Relaxed surfaces of LaCa3Ti4N8 (Cmm2)

Miller indices refer to the conventional cell with roughly a = 7.8 Å, b = 7.3 Å, c = 7.4 Å. A slab's termination, or an adsorbate's site, needn't be the most stable one. Unless it was free, the lattice is the bulk crystal's, which may come from another functional.

A (021) slab (12 Ca, 4 La, 32 N and 16 Ti atoms), relaxed in r2SCAN with the first 28 atoms held:
64
Lattice="8.0566 0 0 4.0283 8.314 0 0 0 27.8564" pbc="T T F"
N 4.028 1.506 11.65
N 8.057 1.493 11.677
Ti 2.014 1.767 11.79
Ti 6.042 1.767 11.79
N 4.028 6.452 12.038
N 8.057 6.469 12.046
N 2.014 3.481 12.597
N 6.042 3.481 12.597
Ti 8.057 8.143 12.834
Ti 4.028 8.154 12.839
N 2.015 0.123 12.973
N 6.042 0.123 12.973
Ca 6.042 5.671 13.628
Ca 10.071 5.671 13.628
Ca 4.028 2.814 14.24
La 8.057 2.79 14.228
N 4.028 8.311 14.854
N 8.057 8.298 14.881
Ti 2.014 0.259 14.994
Ti 6.042 0.259 14.994
N 8.057 4.943 15.242
N 4.028 4.961 15.251
N 2.014 1.972 15.801
N 6.042 1.972 15.801
Ti 4.028 6.634 16.039
Ti 8.057 6.645 16.044
N 6.042 6.929 16.177
N 10.072 6.929 16.177
La 8.057 5.762 7.968
Ca 4.028 5.79 8.064
N 8.057 3.123 8.2
N 4.028 3.086 8.273
Ti 2.011 3.273 8.528
Ti 6.045 3.273 8.528
N 4.028 7.911 9.108
N 8.057 7.88 9.083
N 6.072 5.045 9.272
N 10.041 5.045 9.272
Ti 4.028 1.345 9.535
Ti 8.057 1.352 9.535
N 2.019 1.85 9.812
N 6.037 1.85 9.812
Ca 6.039 7.236 10.388
Ca 10.074 7.236 10.388
La 4.028 4.266 11.061
Ca 8.057 4.294 11.069
Ca 2.049 4.218 16.76
Ca 6.007 4.218 16.76
La 4.028 1.199 17.51
Ca 8.057 1.236 17.505
N 4.028 6.567 18.027
N 8.057 6.672 18.037
Ti 6.021 7.076 18.319
Ti 10.093 7.076 18.319
N 4.028 3.418 18.573
N 8.057 3.456 18.561
N 2.001 0.535 18.758
N 6.055 0.535 18.758
Ti 4.028 5.175 19.317
Ti 8.057 5.2 19.276
N 6.042 5.367 19.628
N 10.071 5.367 19.628
Ca 1.968 2.794 19.719
Ca 6.088 2.794 19.719

A (201) slab (9 Ca, 3 La, 24 N and 12 Ti atoms), relaxed in r2SCAN with the first 16 atoms held:
48
Lattice="7.0832 0 0 -3.5416 8.5327 0 0 0 25.628" pbc="T T F"
Ca 0 3.78 11.384
La 3.542 3.756 11.371
N 0 0.208 11.755
N 3.542 0.207 11.756
Ti 1.771 1.074 12.22
Ti 5.312 1.074 12.22
N 0 5.872 12.504
N 3.542 5.854 12.495
N 1.771 2.744 13.114
N 5.312 2.744 13.114
Ti 0 7.502 13.377
Ti 3.542 7.513 13.383
N -1.786 8.395 13.855
N 1.786 8.395 13.855
Ca -1.771 4.878 14.257
Ca 1.771 4.878 14.257
La 0 5.613 8.118
N 3.542 2.311 8.247
N 0 2.386 8.191
Ca 3.542 5.587 8.222
Ti 1.766 2.845 8.73
Ti 5.317 2.845 8.73
N 0 7.512 9.252
N 3.542 7.567 9.258
N -1.752 4.65 9.493
N 1.752 4.65 9.493
Ti 0 0.761 9.779
Ti 3.542 0.77 9.769
N 1.781 1.697 10.257
N 5.303 1.697 10.257
Ca -1.773 6.796 10.8
Ca 1.773 6.796 10.8
Ca 3.542 1.856 14.85
La 0 1.827 14.859
N 0 6.931 15.362
N 3.542 6.943 15.366
Ti -1.754 7.837 15.852
Ti 1.754 7.837 15.852
N 0 3.966 16.12
N 3.542 3.993 16.078
N 1.776 1.055 16.378
N 5.307 1.055 16.378
Ti 0 5.756 16.863
Ti 3.542 5.753 16.855
Ca 1.809 3.126 17.366
Ca 5.274 3.126 17.366
N -1.766 6.227 17.403
N 1.766 6.227 17.403
